Relaxed structures from a DFT study of ClF3 adsorbed on amorphous InGaZnO4 with 6.9 OH per nm²

They can include metastable forms and reference structures, such as a clean host or a free molecule. Learned potentials proposed many of the starting structures, and made any amorphous part.

A slab (ClF3Ga12H14In12O55Zn12), relaxed in r2SCAN+rVV10 with the first 49 atoms held:
109
Lattice="10.829 0 0 0.3179 10.7511 0 0 0 33" pbc="T T F"
H 6.159 1.301 5.038
H 9.985 6.903 5
O 6.706 1.677 5.732
H 1.831 8.44 5.737
O 10.09 6.826 5.95
H 6.772 5.285 6.134
O 8.868 9.608 6.05
O 2.513 8.651 6.381
H 3.297 10.146 6.561
Zn 3.717 7.121 6.902
Zn 6.086 3.032 7.03
O 6.423 4.947 6.963
O 2.601 5.678 7.016
In 7.698 0.346 7.124
Zn 0.766 6.134 7.088
Ga 9.493 8.29 7.071
O 3.888 10.652 7.162
O 5.386 7.717 7.442
O 4.489 2.702 8.114
O 0.259 7.92 8.051
O 1.716 3.176 8.243
Zn 1.709 9.127 8.236
Ga 4.83 9.322 8.173
O 7.258 2.042 8.269
In 2.622 1.39 8.402
H 9.552 5.044 8.396
O 10.501 5.272 8.447
O 8.415 7.617 8.45
O 6.345 10.305 8.376
In 3.377 4.463 8.578
In 6.727 6.307 8.645
O 9.246 10.389 8.787
O 0.994 0.127 8.881
O 3.435 8.629 9.243
In 5.629 1.426 9.6
O 8.09 4.944 9.619
O 4.987 5.459 9.582
Ga 10.218 0.599 9.681
O 9.913 2.411 9.734
Zn 8.079 2.971 9.749
In 10.23 7.105 9.838
In 7.68 9.351 9.783
In 0.573 3.853 9.89
O 3.678 0.929 10.12
O 2.184 5.177 10.183
Zn 4.381 7.154 10.381
O 6.287 7.765 10.385
O 6.467 2.804 10.964
Zn 2.419 8.977 10.968
O 0.571 8.494 10.889
O 6.599 0.082 10.982
O 1.534 2.349 11.103
O 10.388 5.519 11.206
Zn 5.684 4.579 11.29
O 8.775 8.323 11.431
O 9.961 0.339 11.521
Ga 8.677 4.94 11.473
Ga 2.895 1.196 11.86
O 3.309 7.322 11.905
Ga 7.13 7.545 12.07
Ga 10.284 9.336 12.082
O 8.876 3.25 12.24
O 7.178 5.721 12.213
In 2.326 5.426 12.267
O 3.05 10.108 12.325
In 10.744 2.184 12.431
In 6.567 1.299 12.59
O 4.27 4.61 12.654
O 4.455 1.645 12.868
Zn 4.112 8.621 13.136
O 6.015 8.495 13.179
O 1.629 1.342 13.438
O 1.01 4.07 13.494
Ga 4.714 3.232 13.755
O 1.341 6.62 13.803
O 10.818 9.643 13.825
O 6.592 2.975 13.985
O 7.415 0.081 14.115
Ga 8.416 3.355 14.109
Zn 1.911 10.303 14.17
O 9.177 5.032 14.289
H 1.894 7.288 14.264
O 8.413 7.97 14.378
O 9.793 2.126 14.47
Ga 7.04 9.2 14.54
Zn 9.241 0.33 14.745
Ga 0.247 5.359 14.686
O 2.921 8.685 14.724
In 1.479 2.555 15.084
O 3.581 3.177 15.245
Zn 10.345 8.436 15.24
Ga 8.558 6.412 15.316
H 3.374 8.741 15.572
H 3.738 3.834 15.937
O 10.309 6.676 15.914
O 1.436 0.663 16.002
O 6.125 8.819 16.079
O 0.898 4.272 16.157
F 8.076 3.603 16.305
O 9.991 10.041 16.352
H 0.66 0.408 16.521
O 7.145 6.186 16.474
H 6.514 6.939 16.465
H 6.05 9.536 16.714
Cl 6.391 4.261 16.825
H 0.354 4.301 16.949
H 9.367 9.975 17.079
F 5.868 2.69 17.151
F 4.826 4.908 17.252

A slab (ClF3Ga12H14In12O55Zn12), relaxed in r2SCAN+rVV10 with the first 49 atoms held:
109
Lattice="10.829 0 0 0.3179 10.7511 0 0 0 33" pbc="T T F"
H 6.159 1.301 5.038
H 9.985 6.903 5
O 6.706 1.677 5.732
H 1.831 8.44 5.737
O 10.09 6.826 5.95
H 6.772 5.285 6.134
O 8.868 9.608 6.05
O 2.513 8.651 6.381
H 3.297 10.146 6.561
Zn 3.717 7.121 6.902
Zn 6.086 3.032 7.03
O 6.423 4.947 6.963
O 2.601 5.678 7.016
In 7.698 0.346 7.124
Zn 0.766 6.134 7.088
Ga 9.493 8.29 7.071
O 3.888 10.652 7.162
O 5.386 7.717 7.442
O 4.489 2.702 8.114
O 0.259 7.92 8.051
O 1.716 3.176 8.243
Zn 1.709 9.127 8.236
Ga 4.83 9.322 8.173
O 7.258 2.042 8.269
In 2.622 1.39 8.402
H 9.552 5.044 8.396
O 10.501 5.272 8.447
O 8.415 7.617 8.45
O 6.345 10.305 8.376
In 3.377 4.463 8.578
In 6.727 6.307 8.645
O 9.246 10.389 8.787
O 0.994 0.127 8.881
O 3.435 8.629 9.243
In 5.629 1.426 9.6
O 8.09 4.944 9.619
O 4.987 5.459 9.582
Ga 10.218 0.599 9.681
O 9.913 2.411 9.734
Zn 8.079 2.971 9.749
In 10.23 7.105 9.838
In 7.68 9.351 9.783
In 0.573 3.853 9.89
O 3.678 0.929 10.12
O 2.184 5.177 10.183
Zn 4.381 7.154 10.381
O 6.287 7.765 10.385
O 6.467 2.804 10.964
Zn 2.419 8.977 10.968
O 0.568 8.507 10.871
O 6.575 0.068 10.983
O 1.547 2.375 11.12
O 10.397 5.544 11.216
Zn 5.644 4.549 11.299
Ga 8.676 4.973 11.428
O 8.764 8.316 11.431
O 9.955 0.342 11.518
Ga 2.917 1.219 11.883
O 3.282 7.308 11.895
Ga 7.119 7.522 12.073
Ga 10.272 9.335 12.059
O 8.931 3.313 12.208
O 7.189 5.702 12.228
In 2.308 5.403 12.281
O 3.083 10.105 12.323
In 10.759 2.173 12.439
In 6.455 1.25 12.609
O 4.237 4.584 12.643
O 4.428 1.743 12.903
Zn 4.088 8.579 13.141
O 5.992 8.456 13.19
O 1.611 1.306 13.434
O 0.951 4.028 13.548
O 10.808 9.602 13.803
Ga 4.771 3.352 13.892
O 1.327 6.548 13.852
O 6.624 2.859 14.02
Ga 8.398 3.287 13.998
O 7.399 0.017 14.084
Zn 1.902 10.269 14.149
H 1.882 7.228 14.294
O 9.74 2.058 14.43
O 8.389 7.865 14.359
Ga 7.059 9.144 14.512
Zn 9.221 0.27 14.715
O 9.091 4.829 14.677
O 2.887 8.643 14.722
Ga 0.239 5.288 14.786
In 1.521 2.498 15.101
F 5.419 5.019 15.178
Zn 10.36 8.378 15.191
O 3.588 2.995 15.299
Ga 8.528 6.38 15.412
H 3.308 8.704 15.586
O 10.309 6.656 15.933
O 1.399 0.595 15.994
H 3.793 3.522 16.089
O 6.214 8.851 16.132
O 0.941 4.205 16.209
O 9.947 9.966 16.319
H 0.614 0.34 16.498
H 6.736 7.482 16.589
O 7.192 6.567 16.708
H 6.176 9.595 16.737
H 0.511 4.262 17.067
Cl 5.766 5.327 17.091
H 9.337 9.883 17.056
F 4.439 4.214 17.538
F 6.051 5.593 18.747

A slab (ClF3Ga12H14In12O55Zn12), relaxed in r2SCAN+rVV10 with the first 49 atoms held:
109
Lattice="10.829 0 0 0.3179 10.7511 0 0 0 33" pbc="T T F"
H 6.159 1.301 5.038
H 9.985 6.903 5
O 6.706 1.677 5.732
H 1.831 8.44 5.737
O 10.09 6.826 5.95
H 6.772 5.285 6.134
O 8.868 9.608 6.05
O 2.513 8.651 6.381
H 3.297 10.146 6.561
Zn 3.717 7.121 6.902
Zn 6.086 3.032 7.03
O 6.423 4.947 6.963
O 2.601 5.678 7.016
In 7.698 0.346 7.124
Zn 0.766 6.134 7.088
Ga 9.493 8.29 7.071
O 3.888 10.652 7.162
O 5.386 7.717 7.442
O 4.489 2.702 8.114
O 0.259 7.92 8.051
O 1.716 3.176 8.243
Zn 1.709 9.127 8.236
Ga 4.83 9.322 8.173
O 7.258 2.042 8.269
In 2.622 1.39 8.402
H 9.552 5.044 8.396
O 10.501 5.272 8.447
O 8.415 7.617 8.45
O 6.345 10.305 8.376
In 3.377 4.463 8.578
In 6.727 6.307 8.645
O 9.246 10.389 8.787
O 0.994 0.127 8.881
O 3.435 8.629 9.243
In 5.629 1.426 9.6
O 8.09 4.944 9.619
O 4.987 5.459 9.582
Ga 10.218 0.599 9.681
O 9.913 2.411 9.734
Zn 8.079 2.971 9.749
In 10.23 7.105 9.838
In 7.68 9.351 9.783
In 0.573 3.853 9.89
O 3.678 0.929 10.12
O 2.184 5.177 10.183
Zn 4.381 7.154 10.381
O 6.287 7.765 10.385
O 6.467 2.804 10.964
Zn 2.419 8.977 10.968
O 0.569 8.495 10.911
O 6.597 0.105 10.953
O 10.405 5.518 11.204
O 1.532 2.359 11.278
Zn 5.689 4.605 11.277
Ga 8.678 4.97 11.436
O 8.79 8.316 11.358
O 10.009 0.333 11.536
Ga 2.918 1.219 11.829
O 3.274 7.35 11.878
Ga 10.245 9.314 12.105
O 8.908 3.282 12.198
O 7.162 5.704 12.179
Ga 7.168 7.561 12.168
In 2.271 5.465 12.253
O 2.911 10.195 12.335
In 6.5 1.312 12.564
In 10.73 2.13 12.571
O 4.233 4.652 12.622
O 4.389 1.701 12.907
O 5.916 8.686 13.019
Zn 4.068 8.648 13.098
O 0.951 4.13 13.526
Ga 4.731 3.319 13.741
O 1.229 6.685 13.69
O 1.474 1.31 13.856
O 10.671 9.632 13.877
O 7.35 0.116 14.007
O 6.565 2.999 13.993
Ga 8.362 3.404 13.993
O 8.121 7.827 13.976
Zn 1.762 10.173 14.04
H 1.787 7.355 14.147
O 9.096 5.006 14.448
Ga 6.988 9.233 14.415
O 9.643 2.154 14.511
O 2.862 8.62 14.614
Ga 10.956 5.507 14.658
Zn 9.107 0.361 14.779
In 1.56 2.847 15.145
O 3.694 3.335 15.312
Ga 8.391 6.524 15.256
H 3.157 8.657 15.528
Zn 10.482 8.664 15.625
O 10.159 6.848 15.804
H 3.841 4.122 15.85
O 0.97 4.6 16.139
O 6.385 9.086 16.13
O 7.001 6.186 16.327
F 1.233 9.809 16.268
O 9.319 10.026 16.377
H 6.065 9.922 16.481
H 6.573 7.02 16.562
H 8.432 9.756 16.647
O 1.692 1.782 17.038
H 0.518 4.653 16.986
H 2.609 1.679 17.32
Cl 0.735 0.306 17.933
F 11.081 9.805 18.768
F 0.599 1.287 19.279

A slab (ClF3Ga12H14In12O55Zn12), relaxed in r2SCAN+rVV10 with the first 49 atoms held:
109
Lattice="10.829 0 0 0.3179 10.7511 0 0 0 33" pbc="T T F"
H 6.159 1.301 5.038
H 9.985 6.903 5
O 6.706 1.677 5.732
H 1.831 8.44 5.737
O 10.09 6.826 5.95
H 6.772 5.285 6.134
O 8.868 9.608 6.05
O 2.513 8.651 6.381
H 3.297 10.146 6.561
Zn 3.717 7.121 6.902
Zn 6.086 3.032 7.03
O 6.423 4.947 6.963
O 2.601 5.678 7.016
In 7.698 0.346 7.124
Zn 0.766 6.134 7.088
Ga 9.493 8.29 7.071
O 3.888 10.652 7.162
O 5.386 7.717 7.442
O 4.489 2.702 8.114
O 0.259 7.92 8.051
O 1.716 3.176 8.243
Zn 1.709 9.127 8.236
Ga 4.83 9.322 8.173
O 7.258 2.042 8.269
In 2.622 1.39 8.402
H 9.552 5.044 8.396
O 10.501 5.272 8.447
O 8.415 7.617 8.45
O 6.345 10.305 8.376
In 3.377 4.463 8.578
In 6.727 6.307 8.645
O 9.246 10.389 8.787
O 0.994 0.127 8.881
O 3.435 8.629 9.243
In 5.629 1.426 9.6
O 8.09 4.944 9.619
O 4.987 5.459 9.582
Ga 10.218 0.599 9.681
O 9.913 2.411 9.734
Zn 8.079 2.971 9.749
In 10.23 7.105 9.838
In 7.68 9.351 9.783
In 0.573 3.853 9.89
O 3.678 0.929 10.12
O 2.184 5.177 10.183
Zn 4.381 7.154 10.381
O 6.287 7.765 10.385
O 6.467 2.804 10.964
Zn 2.419 8.977 10.968
O 0.571 8.494 10.888
O 6.6 0.082 10.982
O 1.533 2.347 11.101
O 10.388 5.519 11.205
Zn 5.684 4.579 11.291
O 8.776 8.322 11.43
O 9.96 0.338 11.521
Ga 8.678 4.94 11.473
Ga 2.894 1.195 11.859
O 3.308 7.321 11.904
Ga 7.131 7.545 12.069
Ga 10.285 9.335 12.081
O 8.875 3.249 12.239
O 7.178 5.721 12.213
In 2.326 5.425 12.267
O 3.051 10.107 12.325
In 10.743 2.183 12.43
In 6.566 1.298 12.591
O 4.271 4.61 12.655
O 4.454 1.645 12.867
Zn 4.112 8.619 13.135
O 6.015 8.495 13.176
O 1.627 1.34 13.436
O 1.01 4.069 13.493
Ga 4.714 3.232 13.755
O 1.342 6.619 13.804
O 10.818 9.641 13.824
O 6.592 2.974 13.984
O 7.411 0.079 14.119
Ga 8.415 3.353 14.108
Zn 1.911 10.302 14.169
O 9.177 5.03 14.287
H 1.894 7.287 14.265
O 8.412 7.969 14.378
O 9.792 2.123 14.468
Ga 7.038 9.197 14.54
Zn 9.24 0.327 14.741
Ga 0.247 5.357 14.685
O 2.922 8.683 14.723
In 1.478 2.553 15.083
O 3.58 3.174 15.244
Zn 10.343 8.434 15.239
Ga 8.557 6.409 15.313
H 3.378 8.74 15.569
H 3.738 3.828 15.938
O 10.308 6.674 15.912
O 1.438 0.66 16.001
O 6.12 8.803 16.076
O 0.893 4.268 16.156
F 8.078 3.599 16.302
O 9.995 10.04 16.35
H 0.663 0.404 16.52
O 7.145 6.179 16.471
H 6.516 6.935 16.46
H 6.042 9.513 16.718
Cl 6.392 4.255 16.823
H 0.343 4.296 16.944
F 5.87 2.684 17.148
H 9.374 9.977 17.08
F 4.826 4.899 17.251

A slab (ClF3Ga12H14In12O55Zn12), relaxed in r2SCAN+rVV10 with the first 49 atoms held:
109
Lattice="10.829 0 0 0.3179 10.7511 0 0 0 33" pbc="T T F"
H 6.159 1.301 5.038
H 9.985 6.903 5
O 6.706 1.677 5.732
H 1.831 8.44 5.737
O 10.09 6.826 5.95
H 6.772 5.285 6.134
O 8.868 9.608 6.05
O 2.513 8.651 6.381
H 3.297 10.146 6.561
Zn 3.717 7.121 6.902
Zn 6.086 3.032 7.03
O 6.423 4.947 6.963
O 2.601 5.678 7.016
In 7.698 0.346 7.124
Zn 0.766 6.134 7.088
Ga 9.493 8.29 7.071
O 3.888 10.652 7.162
O 5.386 7.717 7.442
O 4.489 2.702 8.114
O 0.259 7.92 8.051
O 1.716 3.176 8.243
Zn 1.709 9.127 8.236
Ga 4.83 9.322 8.173
O 7.258 2.042 8.269
In 2.622 1.39 8.402
H 9.552 5.044 8.396
O 10.501 5.272 8.447
O 8.415 7.617 8.45
O 6.345 10.305 8.376
In 3.377 4.463 8.578
In 6.727 6.307 8.645
O 9.246 10.389 8.787
O 0.994 0.127 8.881
O 3.435 8.629 9.243
In 5.629 1.426 9.6
O 8.09 4.944 9.619
O 4.987 5.459 9.582
Ga 10.218 0.599 9.681
O 9.913 2.411 9.734
Zn 8.079 2.971 9.749
In 10.23 7.105 9.838
In 7.68 9.351 9.783
In 0.573 3.853 9.89
O 3.678 0.929 10.12
O 2.184 5.177 10.183
Zn 4.381 7.154 10.381
O 6.287 7.765 10.385
O 6.467 2.804 10.964
Zn 2.419 8.977 10.968
O 0.565 8.518 10.877
O 6.551 0.063 10.974
O 1.539 2.352 11.21
O 10.414 5.547 11.214
Zn 5.685 4.581 11.263
Ga 8.69 4.98 11.431
O 8.768 8.33 11.402
O 9.992 0.377 11.526
Ga 2.91 1.221 11.846
O 3.262 7.328 11.897
Ga 10.246 9.377 12.023
Ga 7.145 7.533 12.125
O 8.925 3.301 12.153
O 7.178 5.701 12.197
In 2.255 5.43 12.278
O 3.04 10.141 12.316
In 6.48 1.249 12.598
In 10.781 2.215 12.577
O 4.239 4.653 12.583
O 4.399 1.713 12.879
O 5.955 8.464 13.222
Zn 4.069 8.561 13.171
O 1.058 4.045 13.549
O 1.516 1.298 13.695
Ga 4.733 3.339 13.725
O 1.164 6.647 13.796
O 10.769 9.627 13.801
Ga 8.343 3.327 13.942
O 6.56 2.927 13.976
Zn 1.914 10.213 14.004
O 7.749 10.726 13.973
O 8.35 7.762 14.158
H 1.802 7.229 14.268
O 9.591 2.057 14.39
O 9.133 4.868 14.476
Ga 7.104 9.111 14.502
Zn 9.207 0.278 14.712
O 2.809 8.643 14.697
Ga 0.201 5.251 14.77
Zn 10.342 8.146 14.839
In 1.81 2.56 15.29
O 3.794 3.524 15.302
Ga 8.42 6.311 15.378
H 3.062 8.701 15.631
O 10.208 6.639 15.896
H 4.224 2.997 15.99
F 3.045 1.062 16.058
O 1.023 4.311 16.194
O 6.967 5.955 16.329
O 6.871 9.047 16.317
O 9.469 9.768 16.301
H 8.55 9.55 16.608
F 0.469 1.602 16.665
H 6.585 6.774 16.668
H 6.209 9.65 16.671
H 0.512 4.222 17.004
H 10.12 9.859 17.088
Cl 1.646 10.52 17.317
F 2.737 9.101 17.435
O 0.419 10.057 18.078
